Relaxed structures from a DFT study of the reaction SiH3CH3(g) → SiH2CH3* + H* (dissociative adsorption) at neighbouring atoms of two dimers in one row (bare Ge and bare Ge) on clean Ge(001)-2×1

They can include metastable forms and reference structures, such as a clean host or a free molecule. Learned potentials proposed many of the starting structures, and made any amorphous part.

A slab (CGe112H38Si), relaxed in r2SCAN+rVV10 with the first 64 atoms held:
152
Lattice="16.001 0 0 0 16.001 0 0 0 27.5" pbc="T T F"
H 2 0.829 6
H 6 0.829 6
H 10.001 0.829 6
H 14.001 0.829 6
H 2 3.171 6
H 6 3.171 6
H 10.001 3.171 6
H 14.001 3.171 6
H 2 4.829 6
H 6 4.829 6
H 10.001 4.829 6
H 14.001 4.829 6
H 2 7.171 6
H 6 7.171 6
H 10.001 7.171 6
H 14.001 7.171 6
H 2 8.83 6
H 6 8.83 6
H 10.001 8.83 6
H 14.001 8.83 6
H 2 11.172 6
H 6 11.172 6
H 10.001 11.172 6
H 14.001 11.172 6
H 2 12.83 6
H 6 12.83 6
H 10.001 12.83 6
H 14.001 12.83 6
H 2 15.172 6
H 6 15.172 6
H 10.001 15.172 6
H 14.001 15.172 6
Ge 2 2 7
Ge 6 2 7
Ge 10.001 2 7
Ge 14.001 2 7
Ge 2 6 7
Ge 6 6 7
Ge 10.001 6 7
Ge 14.001 6 7
Ge 2 10.001 7
Ge 6 10.001 7
Ge 10.001 10.001 7
Ge 14.001 10.001 7
Ge 2 14.001 7
Ge 6 14.001 7
Ge 10.001 14.001 7
Ge 14.001 14.001 7
Ge 0 2 8.414
Ge 4 2 8.414
Ge 8.001 2 8.414
Ge 12.001 2 8.414
Ge 0 6 8.414
Ge 4 6 8.414
Ge 8.001 6 8.414
Ge 12.001 6 8.414
Ge 0 10.001 8.414
Ge 4 10.001 8.414
Ge 8.001 10.001 8.414
Ge 12.001 10.001 8.414
Ge 0 14.001 8.414
Ge 4 14.001 8.414
Ge 8.001 14.001 8.414
Ge 12.001 14.001 8.414
Ge 4.064 0 9.824
Ge 7.989 0 9.825
Ge 12.063 0 9.823
Ge 15.987 0 9.825
Ge 4.015 4.001 9.827
Ge 7.94 4.001 9.827
Ge 12.015 3.996 9.818
Ge 15.939 4.001 9.825
Ge 4.063 8 9.825
Ge 7.986 8.001 9.824
Ge 12.061 8 9.82
Ge 15.986 8.001 9.825
Ge 4.015 12 9.827
Ge 7.94 12 9.827
Ge 12.015 12.005 9.818
Ge 15.938 12.001 9.824
Ge 2.033 0.001 11.144
Ge 10.033 -0.001 11.147
Ge 1.969 4.003 11.149
Ge 9.978 3.995 11.141
Ge 2.031 8.001 11.145
Ge 10.032 8 11.14
Ge 1.967 11.999 11.147
Ge 9.978 12.004 11.141
Ge 6.032 0 11.331
Ge 14.03 0 11.329
Ge 5.971 4.005 11.336
Ge 13.967 3.998 11.324
Ge 6.029 8 11.331
Ge 14.026 8.001 11.325
Ge 5.971 11.997 11.335
Ge 13.966 12.004 11.324
Ge 1.999 2.001 12.536
Ge 10.002 1.997 12.535
Ge 1.996 6.004 12.541
Ge 10.001 5.992 12.516
Ge 1.993 9.998 12.539
Ge 9.999 10.008 12.517
Ge 1.999 14.001 12.533
Ge 10 14 12.535
Ge 6.001 2.001 12.791
Ge 13.997 2 12.787
Ge 6.001 6.007 12.802
Ge 13.981 5.996 12.78
Ge 6 9.995 12.798
Ge 13.979 10.006 12.779
Ge 6.001 14 12.794
Ge 13.995 14.002 12.79
Ge 3.914 1.875 14.13
Ge 11.913 1.869 14.131
Ge 0.083 2.127 14.126
Ge 8.087 2.125 14.129
Ge 0.063 5.863 14.117
Ge 8.119 5.87 14.092
Ge 3.907 6.138 14.143
Ge 11.9 6.141 14.122
Ge 3.905 9.877 14.136
Ge 11.899 9.864 14.124
Ge 0.06 10.141 14.115
Ge 8.116 10.125 14.09
Ge 0.083 13.873 14.125
Ge 8.088 13.865 14.134
Ge 3.913 14.135 14.129
Ge 11.91 14.129 14.133
Ge 0.983 0 14.916
Ge 3.012 4.003 14.918
Ge 11.016 4.003 14.9
Ge 0.921 8.003 14.896
Ge 3.008 12.009 14.917
Ge 11.007 11.997 14.907
Ge 8.988 15.997 14.919
Ge 8.964 7.999 15.019
Ge 3.375 0.004 15.742
Ge 11.379 0 15.743
Ge 0.618 4.002 15.735
Ge 8.634 4.007 15.718
Ge 3.298 8.012 15.732
H 6.06 8.013 15.688
Ge 0.614 12.001 15.736
Ge 8.62 11.979 15.73
Ge 11.418 8.001 15.778
H 8.209 8.016 16.779
Si 6.673 8.021 17.031
H 6.553 5.611 17.503
H 6.446 9.32 17.707
C 6.292 6.519 18.048
H 5.223 6.498 18.272
H 6.844 6.528 18.988

A slab (CGe112H38Si), relaxed in r2SCAN+rVV10 with the first 64 atoms held:
152
Lattice="16.001 0 0 0 16.001 0 0 0 27.5" pbc="T T F"
H 2 0.829 6
H 6 0.829 6
H 10.001 0.829 6
H 14.001 0.829 6
H 2 3.171 6
H 6 3.171 6
H 10.001 3.171 6
H 14.001 3.171 6
H 2 4.829 6
H 6 4.829 6
H 10.001 4.829 6
H 14.001 4.829 6
H 2 7.171 6
H 6 7.171 6
H 10.001 7.171 6
H 14.001 7.171 6
H 2 8.83 6
H 6 8.83 6
H 10.001 8.83 6
H 14.001 8.83 6
H 2 11.172 6
H 6 11.172 6
H 10.001 11.172 6
H 14.001 11.172 6
H 2 12.83 6
H 6 12.83 6
H 10.001 12.83 6
H 14.001 12.83 6
H 2 15.172 6
H 6 15.172 6
H 10.001 15.172 6
H 14.001 15.172 6
Ge 2 2 7
Ge 6 2 7
Ge 10.001 2 7
Ge 14.001 2 7
Ge 2 6 7
Ge 6 6 7
Ge 10.001 6 7
Ge 14.001 6 7
Ge 2 10.001 7
Ge 6 10.001 7
Ge 10.001 10.001 7
Ge 14.001 10.001 7
Ge 2 14.001 7
Ge 6 14.001 7
Ge 10.001 14.001 7
Ge 14.001 14.001 7
Ge 0 2 8.414
Ge 4 2 8.414
Ge 8.001 2 8.414
Ge 12.001 2 8.414
Ge 0 6 8.414
Ge 4 6 8.414
Ge 8.001 6 8.414
Ge 12.001 6 8.414
Ge 0 10.001 8.414
Ge 4 10.001 8.414
Ge 8.001 10.001 8.414
Ge 12.001 10.001 8.414
Ge 0 14.001 8.414
Ge 4 14.001 8.414
Ge 8.001 14.001 8.414
Ge 12.001 14.001 8.414
Ge 4.064 0 9.823
Ge 7.989 0 9.824
Ge 12.064 -0.001 9.823
Ge 15.987 0 9.824
Ge 4.014 4 9.826
Ge 7.941 4.001 9.826
Ge 12.015 3.999 9.823
Ge 15.938 4.001 9.825
Ge 4.064 8 9.824
Ge 7.989 8 9.824
Ge 12.061 8 9.823
Ge 15.987 8 9.825
Ge 4.013 12.001 9.824
Ge 7.94 12.001 9.825
Ge 12.015 12.003 9.821
Ge 15.936 12.002 9.823
Ge 2.032 0.001 11.143
Ge 10.033 -0.001 11.143
Ge 1.968 4.001 11.147
Ge 9.975 3.999 11.146
Ge 2.032 7.999 11.144
Ge 10.031 7.998 11.147
Ge 1.967 12.001 11.142
Ge 9.975 12.003 11.144
Ge 6.032 -0.001 11.329
Ge 14.031 0 11.33
Ge 5.972 4.003 11.331
Ge 13.969 4.002 11.33
Ge 6.031 8 11.33
Ge 14.028 8.001 11.327
Ge 5.971 12.002 11.328
Ge 13.969 12.002 11.328
Ge 1.999 2 12.535
Ge 10.005 1.996 12.532
Ge 2 6.001 12.537
Ge 9.995 5.994 12.532
Ge 1.994 10 12.532
Ge 9.996 10.006 12.525
Ge 2 14.001 12.53
Ge 10.001 14.002 12.535
Ge 6 2 12.787
Ge 13.999 2 12.789
Ge 6.004 6.002 12.797
Ge 13.99 6.002 12.791
Ge 5.999 10.002 12.787
Ge 13.988 10.002 12.785
Ge 6.001 14.001 12.792
Ge 13.997 14.002 12.791
Ge 3.914 1.875 14.126
Ge 11.913 1.87 14.13
Ge 0.085 2.128 14.129
Ge 8.089 2.12 14.12
Ge 0.08 5.869 14.125
Ge 8.104 5.866 14.114
Ge 3.915 6.136 14.135
Ge 11.903 6.144 14.13
Ge 3.91 9.882 14.122
Ge 11.903 9.867 14.125
Ge 0.076 10.135 14.121
Ge 8.101 10.137 14.097
Ge 0.087 13.873 14.124
Ge 8.088 13.866 14.132
Ge 3.912 14.136 14.126
Ge 11.911 14.131 14.132
Ge 0.987 0 14.915
Ge 3.016 4.005 14.917
Ge 11.017 4.004 14.903
Ge 0.968 8.003 14.907
Ge 3.01 12.009 14.913
Ge 11.009 11.997 14.906
Ge 8.99 15.996 14.919
Ge 8.937 8.008 15.01
Ge 3.378 0.005 15.739
Ge 11.381 0.002 15.745
Ge 0.626 4.002 15.739
Ge 8.636 3.987 15.722
Ge 3.354 8.016 15.729
Ge 0.621 12.002 15.735
Ge 8.623 11.985 15.73
Ge 11.388 8.009 15.767
H 8.053 8.186 16.699
H 6.288 5.764 17.03
C 6.324 6.417 17.904
H 5.482 7.109 17.855
H 9.126 6.444 17.988
Si 7.938 7.322 17.972
H 6.213 5.794 18.794
H 8.02 8.33 19.055

A slab (CGe112H38Si), relaxed in r2SCAN+rVV10 with the first 64 atoms held:
152
Lattice="16.001 0 0 0 16.001 0 0 0 27.5" pbc="T T F"
H 2 0.829 6
H 6 0.829 6
H 10.001 0.829 6
H 14.001 0.829 6
H 2 3.171 6
H 6 3.171 6
H 10.001 3.171 6
H 14.001 3.171 6
H 2 4.829 6
H 6 4.829 6
H 10.001 4.829 6
H 14.001 4.829 6
H 2 7.171 6
H 6 7.171 6
H 10.001 7.171 6
H 14.001 7.171 6
H 2 8.83 6
H 6 8.83 6
H 10.001 8.83 6
H 14.001 8.83 6
H 2 11.172 6
H 6 11.172 6
H 10.001 11.172 6
H 14.001 11.172 6
H 2 12.83 6
H 6 12.83 6
H 10.001 12.83 6
H 14.001 12.83 6
H 2 15.172 6
H 6 15.172 6
H 10.001 15.172 6
H 14.001 15.172 6
Ge 2 2 7
Ge 6 2 7
Ge 10.001 2 7
Ge 14.001 2 7
Ge 2 6 7
Ge 6 6 7
Ge 10.001 6 7
Ge 14.001 6 7
Ge 2 10.001 7
Ge 6 10.001 7
Ge 10.001 10.001 7
Ge 14.001 10.001 7
Ge 2 14.001 7
Ge 6 14.001 7
Ge 10.001 14.001 7
Ge 14.001 14.001 7
Ge 0 2 8.414
Ge 4 2 8.414
Ge 8.001 2 8.414
Ge 12.001 2 8.414
Ge 0 6 8.414
Ge 4 6 8.414
Ge 8.001 6 8.414
Ge 12.001 6 8.414
Ge 0 10.001 8.414
Ge 4 10.001 8.414
Ge 8.001 10.001 8.414
Ge 12.001 10.001 8.414
Ge 0 14.001 8.414
Ge 4 14.001 8.414
Ge 8.001 14.001 8.414
Ge 12.001 14.001 8.414
Ge 4.064 0 9.823
Ge 7.989 0.001 9.824
Ge 12.064 0 9.823
Ge 15.987 0 9.825
Ge 4.013 4 9.824
Ge 7.94 4.001 9.824
Ge 12.015 3.997 9.821
Ge 15.935 4 9.824
Ge 4.064 8.001 9.823
Ge 7.989 8.001 9.823
Ge 12.061 8.001 9.823
Ge 15.986 8.001 9.825
Ge 4.014 12 9.825
Ge 7.94 12 9.825
Ge 12.015 12.002 9.822
Ge 15.936 12 9.825
Ge 2.033 -0.001 11.143
Ge 10.033 0.002 11.145
Ge 1.965 3.998 11.143
Ge 9.975 3.997 11.142
Ge 2.032 8.001 11.142
Ge 10.032 8.003 11.145
Ge 1.967 11.999 11.144
Ge 9.975 11.999 11.144
Ge 6.031 0.001 11.329
Ge 14.03 0 11.33
Ge 5.97 4.001 11.328
Ge 13.967 4.002 11.331
Ge 6.031 8.002 11.328
Ge 14.027 8.001 11.328
Ge 5.971 11.999 11.33
Ge 13.968 11.999 11.332
Ge 1.998 1.998 12.534
Ge 9.999 2 12.538
Ge 1.993 6 12.529
Ge 9.994 5.995 12.52
Ge 1.997 9.999 12.535
Ge 9.992 10.006 12.533
Ge 1.999 14 12.532
Ge 10.003 14.002 12.529
Ge 6 2.002 12.79
Ge 13.996 2 12.79
Ge 5.997 6.002 12.786
Ge 13.987 6.003 12.792
Ge 5.999 10 12.792
Ge 13.988 9.997 12.793
Ge 5.998 14.002 12.788
Ge 13.997 14.001 12.791
Ge 3.913 1.873 14.127
Ge 11.911 1.873 14.134
Ge 0.083 2.127 14.127
Ge 8.083 2.137 14.133
Ge 0.079 5.87 14.124
Ge 8.1 5.867 14.089
Ge 3.909 6.132 14.121
Ge 11.896 6.139 14.127
Ge 3.912 9.87 14.129
Ge 11.899 9.859 14.133
Ge 0.08 10.127 14.127
Ge 8.097 10.133 14.109
Ge 0.085 13.87 14.126
Ge 8.088 13.881 14.119
Ge 3.912 14.131 14.127
Ge 11.91 14.13 14.13
Ge 0.984 -0.002 14.913
Ge 8.986 0.008 14.918
Ge 3.011 4.002 14.91
Ge 11.003 4.005 14.906
Ge 0.98 7.997 14.915
Ge 3.013 12 14.913
Ge 11.008 11.998 14.904
Ge 8.926 7.995 15.008
Ge 3.375 0.001 15.74
Ge 11.377 0 15.743
Ge 0.621 4 15.737
Ge 8.616 4.021 15.73
Ge 3.373 7.998 15.738
Ge 0.621 11.998 15.738
Ge 8.621 12.009 15.718
Ge 11.38 7.996 15.77
H 8.051 7.779 16.703
H 6.566 9.554 17.354
Si 7.551 8.597 17.908
H 9.492 10.103 18.069
H 6.883 7.573 18.745
C 9.005 9.391 18.737
H 9.738 8.641 19.04
H 8.676 9.933 19.626

A slab (CGe112H40Si), relaxed in r2SCAN+rVV10 with the first 64 atoms held:
154
Lattice="16.001 0 0 0 16.001 0 0 0 27.5" pbc="T T F"
H 2 0.829 6
H 6 0.829 6
H 10.001 0.829 6
H 14.001 0.829 6
H 2 3.171 6
H 6 3.171 6
H 10.001 3.171 6
H 14.001 3.171 6
H 2 4.829 6
H 6 4.829 6
H 10.001 4.829 6
H 14.001 4.829 6
H 2 7.171 6
H 6 7.171 6
H 10.001 7.171 6
H 14.001 7.171 6
H 2 8.83 6
H 6 8.83 6
H 10.001 8.83 6
H 14.001 8.83 6
H 2 11.172 6
H 6 11.172 6
H 10.001 11.172 6
H 14.001 11.172 6
H 2 12.83 6
H 6 12.83 6
H 10.001 12.83 6
H 14.001 12.83 6
H 2 15.172 6
H 6 15.172 6
H 10.001 15.172 6
H 14.001 15.172 6
Ge 2 2 7
Ge 6 2 7
Ge 10.001 2 7
Ge 14.001 2 7
Ge 2 6 7
Ge 6 6 7
Ge 10.001 6 7
Ge 14.001 6 7
Ge 2 10.001 7
Ge 6 10.001 7
Ge 10.001 10.001 7
Ge 14.001 10.001 7
Ge 2 14.001 7
Ge 6 14.001 7
Ge 10.001 14.001 7
Ge 14.001 14.001 7
Ge 0 2 8.414
Ge 4 2 8.414
Ge 8.001 2 8.414
Ge 12.001 2 8.414
Ge 0 6 8.414
Ge 4 6 8.414
Ge 8.001 6 8.414
Ge 12.001 6 8.414
Ge 0 10.001 8.414
Ge 4 10.001 8.414
Ge 8.001 10.001 8.414
Ge 12.001 10.001 8.414
Ge 0 14.001 8.414
Ge 4 14.001 8.414
Ge 8.001 14.001 8.414
Ge 12.001 14.001 8.414
Ge 4.059 0.001 9.822
Ge 7.988 0.004 9.822
Ge 12.06 0.001 9.825
Ge 15.98 0.001 9.827
Ge 4.02 4.001 9.829
Ge 7.944 3.999 9.826
Ge 12.015 3.996 9.823
Ge 15.943 3.999 9.823
Ge 4.061 8 9.824
Ge 7.981 7.999 9.819
Ge 12.048 8.001 9.822
Ge 15.984 8.001 9.826
Ge 4.016 12 9.825
Ge 7.954 12.001 9.822
Ge 12.021 12.002 9.819
Ge 15.939 12.002 9.823
Ge 2.027 0.003 11.142
Ge 10.027 0.001 11.146
Ge 1.972 4.002 11.146
Ge 9.977 4 11.15
Ge 2.03 8.001 11.145
Ge 10.016 8.003 11.141
Ge 1.969 12.001 11.142
Ge 9.986 11.998 11.142
Ge 6.029 0.006 11.321
Ge 5.98 4.006 11.337
Ge 13.975 3.993 11.323
Ge 6.028 7.994 11.329
Ge 14.018 8.006 11.324
Ge 5.984 11.994 11.32
Ge 13.974 12.008 11.33
Ge 14.023 15.994 11.339
Ge 2.002 2.001 12.534
Ge 10 1.998 12.546
Ge 2.003 6.002 12.537
Ge 9.966 5.998 12.511
Ge 1.999 10.002 12.534
Ge 10.002 10.001 12.505
Ge 1.996 14.004 12.527
Ge 10.042 14.005 12.51
Ge 6.001 2 12.792
Ge 14.002 1.999 12.795
Ge 6.021 6.001 12.808
Ge 14.016 5.999 12.772
Ge 6.004 10.001 12.784
Ge 14 10.003 12.787
Ge 5.989 14 12.768
Ge 13.983 13.999 12.811
Ge 3.915 1.871 14.129
Ge 11.918 1.85 14.144
Ge 0.091 2.126 14.131
Ge 8.082 2.138 14.144
Ge 0.09 5.869 14.134
Ge 8.127 5.909 14.122
Ge 11.903 6.022 14.062
Ge 3.921 6.132 14.129
Ge 3.916 9.871 14.121
Ge 8.124 10.006 14.064
Ge 11.88 10.003 14.066
Ge 0.086 10.132 14.131
Ge 0.085 13.869 14.126
Ge 8.103 13.96 14.057
Ge 3.908 14.131 14.115
Ge 11.875 14.091 14.127
Ge 9.032 0.036 14.94
Ge 10.962 3.948 14.937
Ge 3.019 4.003 14.916
Ge 0.987 8.003 14.917
Ge 3.017 12 14.913
Ge 0.991 15.995 14.916
Ge 8.717 7.978 15.31
Ge 11.211 8.008 15.326
Ge 11.274 12.023 15.314
Ge 8.779 11.989 15.365
Ge 0.628 3.996 15.745
Ge 8.581 4.026 15.738
Ge 3.379 8.005 15.74
Ge 0.625 12.003 15.747
Ge 3.384 15.996 15.74
Ge 11.416 15.971 15.744
H 5.595 12.953 16.705
H 8.22 8.013 16.766
H 11.776 7.984 16.756
H 5.577 11.186 16.833
H 11.783 11.986 16.767
C 5.91 12.106 17.32
Si 7.773 12.104 17.514
H 8.238 13.357 18.167
H 8.219 10.947 18.335
H 5.412 12.184 18.288

A slab (CGe112H38Si), relaxed in r2SCAN+rVV10 with the first 64 atoms held:
152
Lattice="16.001 0 0 0 16.001 0 0 0 27.5" pbc="T T F"
H 2 0.829 6
H 6 0.829 6
H 10.001 0.829 6
H 14.001 0.829 6
H 2 3.171 6
H 6 3.171 6
H 10.001 3.171 6
H 14.001 3.171 6
H 2 4.829 6
H 6 4.829 6
H 10.001 4.829 6
H 14.001 4.829 6
H 2 7.171 6
H 6 7.171 6
H 10.001 7.171 6
H 14.001 7.171 6
H 2 8.83 6
H 6 8.83 6
H 10.001 8.83 6
H 14.001 8.83 6
H 2 11.172 6
H 6 11.172 6
H 10.001 11.172 6
H 14.001 11.172 6
H 2 12.83 6
H 6 12.83 6
H 10.001 12.83 6
H 14.001 12.83 6
H 2 15.172 6
H 6 15.172 6
H 10.001 15.172 6
H 14.001 15.172 6
Ge 2 2 7
Ge 6 2 7
Ge 10.001 2 7
Ge 14.001 2 7
Ge 2 6 7
Ge 6 6 7
Ge 10.001 6 7
Ge 14.001 6 7
Ge 2 10.001 7
Ge 6 10.001 7
Ge 10.001 10.001 7
Ge 14.001 10.001 7
Ge 2 14.001 7
Ge 6 14.001 7
Ge 10.001 14.001 7
Ge 14.001 14.001 7
Ge 0 2 8.414
Ge 4 2 8.414
Ge 8.001 2 8.414
Ge 12.001 2 8.414
Ge 0 6 8.414
Ge 4 6 8.414
Ge 8.001 6 8.414
Ge 12.001 6 8.414
Ge 0 10.001 8.414
Ge 4 10.001 8.414
Ge 8.001 10.001 8.414
Ge 12.001 10.001 8.414
Ge 0 14.001 8.414
Ge 4 14.001 8.414
Ge 8.001 14.001 8.414
Ge 12.001 14.001 8.414
Ge 4.054 0.002 9.817
Ge 7.981 -0.001 9.821
Ge 12.064 0 9.82
Ge 15.986 0.002 9.822
Ge 4.016 4.002 9.83
Ge 7.942 4.001 9.83
Ge 12.01 3.996 9.827
Ge 15.935 4.001 9.826
Ge 4.064 7.999 9.822
Ge 7.992 8.003 9.832
Ge 12.062 8.001 9.824
Ge 15.99 8 9.825
Ge 4.012 11.999 9.823
Ge 7.943 12 9.821
Ge 12.023 12.001 9.818
Ge 15.939 12 9.823
Ge 2.027 0.003 11.143
Ge 10.029 0.007 11.135
Ge 1.966 4.002 11.146
Ge 2.034 7.998 11.144
Ge 1.968 11.998 11.145
Ge 9.982 11.982 11.134
Ge 9.973 4.002 11.158
Ge 10.042 7.982 11.159
Ge 6.018 0.015 11.316
Ge 14.03 0.01 11.326
Ge 5.974 4.015 11.338
Ge 13.965 4.005 11.332
Ge 6.026 7.989 11.329
Ge 14.031 7.992 11.324
Ge 5.974 11.991 11.322
Ge 13.971 11.997 11.33
Ge 1.995 2.001 12.536
Ge 10 1.987 12.541
Ge 1.997 6.001 12.539
Ge 1.994 9.998 12.535
Ge 9.975 10.003 12.528
Ge 1.993 14.002 12.526
Ge 10.002 13.993 12.495
Ge 9.968 5.987 12.553
Ge 5.991 2.007 12.788
Ge 13.993 2.005 12.793
Ge 6.023 6.006 12.819
Ge 13.975 6.002 12.801
Ge 5.987 9.992 12.782
Ge 13.995 9.99 12.785
Ge 5.959 14.008 12.754
Ge 14.01 14.008 12.778
Ge 8.061 13.992 14.044
Ge 3.908 1.878 14.13
Ge 11.905 1.894 14.136
Ge 0.079 2.135 14.131
Ge 8.071 2.167 14.131
Ge 0.074 5.873 14.125
Ge 8.121 5.948 14.146
Ge 3.918 6.136 14.13
Ge 11.888 6.158 14.143
Ge 11.904 9.803 14.118
Ge 3.908 9.866 14.128
Ge 8.09 9.945 14.078
Ge 0.079 10.125 14.127
Ge 0.088 13.876 14.126
Ge 3.897 14.132 14.125
Ge 11.913 14.169 14.096
Ge 0.982 0.008 14.918
Ge 8.996 0.064 14.937
Ge 3.011 4.011 14.918
Ge 10.986 4.029 14.905
Ge 0.979 7.997 14.919
Ge 3.012 11.995 14.914
Ge 11.183 11.987 14.885
Ge 8.721 11.986 15.297
Ge 8.799 7.978 15.368
Ge 3.375 0.004 15.742
Ge 11.391 0.01 15.747
Ge 0.619 4.006 15.742
Ge 8.608 4.04 15.722
Ge 3.372 8.001 15.747
Ge 0.617 12 15.739
Ge 11.347 7.996 15.794
H 8.071 8.018 16.732
H 5.646 12.845 16.838
H 5.716 11.078 16.946
C 6.033 12.008 17.425
Si 7.901 12.084 17.525
H 8.352 13.361 18.141
H 8.45 10.95 18.311
H 5.584 12.051 18.419

A slab (CGe112H38Si), relaxed in r2SCAN+rVV10 with the first 64 atoms held:
152
Lattice="16.001 0 0 0 16.001 0 0 0 27.5" pbc="T T F"
H 2 0.829 6
H 6 0.829 6
H 10.001 0.829 6
H 14.001 0.829 6
H 2 3.171 6
H 6 3.171 6
H 10.001 3.171 6
H 14.001 3.171 6
H 2 4.829 6
H 6 4.829 6
H 10.001 4.829 6
H 14.001 4.829 6
H 2 7.171 6
H 6 7.171 6
H 10.001 7.171 6
H 14.001 7.171 6
H 2 8.83 6
H 6 8.83 6
H 10.001 8.83 6
H 14.001 8.83 6
H 2 11.172 6
H 6 11.172 6
H 10.001 11.172 6
H 14.001 11.172 6
H 2 12.83 6
H 6 12.83 6
H 10.001 12.83 6
H 14.001 12.83 6
H 2 15.172 6
H 6 15.172 6
H 10.001 15.172 6
H 14.001 15.172 6
Ge 2 2 7
Ge 6 2 7
Ge 10.001 2 7
Ge 14.001 2 7
Ge 2 6 7
Ge 6 6 7
Ge 10.001 6 7
Ge 14.001 6 7
Ge 2 10.001 7
Ge 6 10.001 7
Ge 10.001 10.001 7
Ge 14.001 10.001 7
Ge 2 14.001 7
Ge 6 14.001 7
Ge 10.001 14.001 7
Ge 14.001 14.001 7
Ge 0 2 8.414
Ge 4 2 8.414
Ge 8.001 2 8.414
Ge 12.001 2 8.414
Ge 0 6 8.414
Ge 4 6 8.414
Ge 8.001 6 8.414
Ge 12.001 6 8.414
Ge 0 10.001 8.414
Ge 4 10.001 8.414
Ge 8.001 10.001 8.414
Ge 12.001 10.001 8.414
Ge 0 14.001 8.414
Ge 4 14.001 8.414
Ge 8.001 14.001 8.414
Ge 12.001 14.001 8.414
Ge 4.055 0.002 9.817
Ge 7.982 -0.001 9.82
Ge 12.063 0 9.82
Ge 15.985 0.002 9.822
Ge 4.016 4.002 9.829
Ge 7.942 4 9.83
Ge 12.009 3.996 9.828
Ge 15.934 4.002 9.826
Ge 4.065 7.999 9.822
Ge 7.994 8.003 9.832
Ge 12.062 8.001 9.824
Ge 15.99 8 9.824
Ge 4.013 11.999 9.823
Ge 7.944 12 9.821
Ge 12.023 12.001 9.818
Ge 15.939 12 9.823
Ge 2.027 0.003 11.143
Ge 10.028 0.005 11.135
Ge 1.965 4.002 11.146
Ge 2.035 7.998 11.143
Ge 1.968 11.998 11.144
Ge 9.983 11.982 11.134
Ge 9.971 4 11.159
Ge 10.043 7.983 11.161
Ge 6.019 0.015 11.316
Ge 14.03 0.009 11.326
Ge 5.975 4.015 11.337
Ge 13.965 4.005 11.332
Ge 6.027 7.989 11.328
Ge 14.032 7.992 11.324
Ge 5.975 11.992 11.322
Ge 13.971 11.997 11.33
Ge 1.995 2 12.535
Ge 10.001 1.984 12.542
Ge 1.998 6.001 12.539
Ge 1.995 9.998 12.533
Ge 9.978 10.005 12.531
Ge 1.994 14.002 12.527
Ge 10.004 13.991 12.495
Ge 9.968 5.985 12.555
Ge 5.992 2.007 12.788
Ge 13.992 2.004 12.793
Ge 6.024 6.006 12.818
Ge 13.976 6.003 12.8
Ge 5.989 9.993 12.782
Ge 13.996 9.99 12.785
Ge 5.961 14.009 12.755
Ge 14.009 14.008 12.779
Ge 8.063 13.994 14.044
Ge 3.907 1.879 14.128
Ge 11.905 1.893 14.136
Ge 0.079 2.133 14.129
Ge 8.07 2.169 14.134
Ge 0.074 5.871 14.125
Ge 8.12 5.949 14.147
Ge 3.919 6.137 14.13
Ge 11.889 6.158 14.143
Ge 11.907 9.804 14.121
Ge 3.909 9.867 14.126
Ge 8.091 9.948 14.079
Ge 0.081 10.124 14.125
Ge 0.087 13.874 14.126
Ge 3.899 14.134 14.126
Ge 11.912 14.166 14.096
Ge 0.982 0.005 14.916
Ge 8.996 0.067 14.938
Ge 3.011 4.012 14.916
Ge 10.986 4.03 14.903
Ge 0.98 7.996 14.918
Ge 3.012 11.997 14.912
Ge 11.186 11.985 14.89
Ge 8.722 11.989 15.298
Ge 8.799 7.98 15.367
Ge 3.376 0.006 15.742
Ge 11.392 0.009 15.749
Ge 0.619 4.004 15.74
Ge 8.609 4.042 15.723
Ge 3.373 8.002 15.745
Ge 0.618 11.999 15.738
Ge 11.346 7.996 15.792
H 8.074 8.02 16.732
H 5.62 12.722 16.864
H 5.768 10.96 16.971
C 6.049 11.903 17.447
Si 7.912 12.065 17.531
H 8.313 13.361 18.14
H 8.518 10.957 18.314
H 5.609 11.926 18.446
